Relaxed structures: HfPdCuIn

Films of HfPdCuIn with (110) faces were cut to different thicknesses. Each has the bulk's composition, and bare surfaces. The in-plane lattice was held at the bulk's, and all atoms relaxed.

The (110) surface of HfPdCuIn (F-43m), 6.8 Å film, relaxed in r2SCAN:
12
Lattice="6.4573 0 0 0 4.566 0 0 0 17.5393" pbc="T T F"
In 0.018 2.283 6.364
Cu 1.644 0 6.501
Pd 4.781 0 6.571
Hf 3.228 2.283 6.583
In 3.21 0 8.77
Hf 6.441 0 8.77
Pd 1.621 2.283 8.77
Cu 4.9 2.283 8.77
Cu 1.644 0 11.038
Pd 4.781 0 10.968
Hf 3.228 2.283 10.957
In 0.018 2.283 11.175

The (110) surface of HfPdCuIn (F-43m), 6.8 Å film, relaxed in PBEsol:
12
Lattice="6.4194 0 0 0 4.5392 0 0 0 17.5393" pbc="T T F"
In 0.017 2.27 6.373
Cu 1.627 0 6.515
Pd 4.759 0 6.582
Hf 3.213 2.27 6.599
In 3.191 0 8.77
Hf 6.405 0 8.77
Pd 1.603 2.27 8.77
Cu 4.874 2.27 8.77
Hf 3.213 2.27 10.94
Cu 1.627 0 11.025
Pd 4.759 0 10.958
In 0.017 2.27 11.167

The (110) surface of HfPdCuIn (F-43m), 9.1 Å film, relaxed in r2SCAN:
16
Lattice="6.4573 0 0 0 4.566 0 0 0 19.809" pbc="T T F"
In 6.442 2.283 6.397
Hf 3.229 2.283 6.477
Cu 1.725 0 6.591
Pd 4.732 0 6.603
Hf 6.449 0 8.732
Pd 1.679 2.283 8.673
Cu 4.796 2.283 8.674
In 3.234 0 8.893
In 0.005 2.283 10.916
Cu 1.567 0 11.135
Pd 4.908 0 11.136
Hf 3.22 2.283 11.077
Pd 1.504 2.283 13.206
Cu 4.954 2.283 13.218
Hf 0 0 13.332
In 3.214 0 13.412

The (110) surface of HfPdCuIn (F-43m), 9.1 Å film, relaxed in PBEsol:
16
Lattice="6.4194 0 0 0 4.5392 0 0 0 19.809" pbc="T T F"
In 6.406 2.27 6.404
Hf 3.214 2.27 6.489
Cu 1.71 0 6.623
Pd 4.71 0 6.626
Hf 6.411 0 8.746
Pd 1.667 2.27 8.667
Cu 4.766 2.27 8.671
In 3.214 0 8.908
In 0.005 2.27 10.901
Cu 1.556 0 11.138
Pd 4.876 0 11.142
Hf 3.201 2.27 11.063
Pd 1.5 2.27 13.183
Cu 4.92 2.27 13.186
Hf 0.004 0 13.32
In 3.196 0 13.404

The (110) surface of HfPdCuIn (F-43m), 11.3 Å film, relaxed in r2SCAN:
20
Lattice="6.4573 0 0 0 4.566 0 0 0 22.0786" pbc="T T F"
In 6.448 2.283 6.391
Cu 1.711 0 6.532
Hf 3.222 2.283 6.524
Pd 4.727 0 6.556
Hf 6.447 0 8.685
Pd 1.643 2.283 8.725
Cu 4.853 2.283 8.738
In 3.227 0 8.844
Cu 1.536 0 11.039
Pd 4.91 0 11.039
In 0.017 2.283 11.039
Hf 3.238 2.283 11.039
In 3.227 0 13.235
Cu 4.853 2.283 13.341
Hf 6.447 0 13.393
Pd 1.643 2.283 13.354
Cu 1.711 0 15.547
Pd 4.727 0 15.523
Hf 3.222 2.283 15.555
In 6.448 2.283 15.688

The (110) surface of HfPdCuIn (F-43m), 11.3 Å film, relaxed in PBEsol:
20
Lattice="6.4194 0 0 0 4.5392 0 0 0 22.0786" pbc="T T F"
In 6.408 2.27 6.411
Hf 3.209 2.27 6.549
Cu 1.698 0 6.566
Pd 4.705 0 6.58
Hf 6.41 0 8.703
Pd 1.629 2.27 8.73
Cu 4.825 2.27 8.752
In 3.208 0 8.859
Cu 1.525 0 11.039
Pd 4.88 0 11.039
In 0.018 2.27 11.039
Hf 3.216 2.27 11.039
In 3.208 0 13.22
Pd 1.629 2.27 13.348
Cu 4.825 2.27 13.326
Hf 6.41 0 13.376
Cu 1.698 0 15.513
Pd 4.705 0 15.498
Hf 3.209 2.27 15.53
In 6.408 2.27 15.668

The (110) surface of HfPdCuIn (F-43m), 13.6 Å film, relaxed in r2SCAN:
24
Lattice="6.4573 0 0 0 4.566 0 0 0 24.3483" pbc="T T F"
In 6.451 2.283 6.347
Hf 3.232 2.283 6.487
Cu 1.702 0 6.555
Pd 4.751 0 6.576
Hf 6.446 0 8.718
Pd 1.632 2.283 8.665
Cu 4.85 2.283 8.682
In 3.219 0 8.838
In 0.01 2.283 10.986
Hf 3.227 2.283 11
Cu 1.598 0 11.109
Pd 4.856 0 11.08
Cu 4.827 2.283 13.239
Hf 6.455 0 13.349
Pd 1.627 2.283 13.269
In 3.239 0 13.362
In 6.447 2.283 15.51
Hf 3.218 2.283 15.63
Cu 1.621 0 15.667
Pd 4.86 0 15.683
Pd 1.522 2.283 17.773
Cu 4.93 2.283 17.793
Hf 0.004 0 17.861
In 3.222 0 18.001

The (110) surface of HfPdCuIn (F-43m), 13.6 Å film, relaxed in PBEsol:
24
Lattice="6.4194 0 0 0 4.5392 0 0 0 24.3483" pbc="T T F"
In 6.41 2.27 6.373
Hf 3.217 2.27 6.513
Cu 1.688 0 6.6
Pd 4.728 0 6.611
Hf 6.41 0 8.747
Pd 1.619 2.27 8.672
Cu 4.821 2.27 8.692
In 3.2 0 8.865
In 0.01 2.27 10.984
Hf 3.206 2.27 11.001
Cu 1.589 0 11.128
Pd 4.827 0 11.095
Cu 4.799 2.27 13.22
Hf 6.416 0 13.347
Pd 1.617 2.27 13.254
In 3.22 0 13.364
In 6.41 2.27 15.483
Hf 3.2 2.27 15.602
Cu 1.611 0 15.656
Pd 4.829 0 15.676
Pd 1.518 2.27 17.737
Cu 4.898 2.27 17.748
Hf 0.008 0 17.835
In 3.2 0 17.976
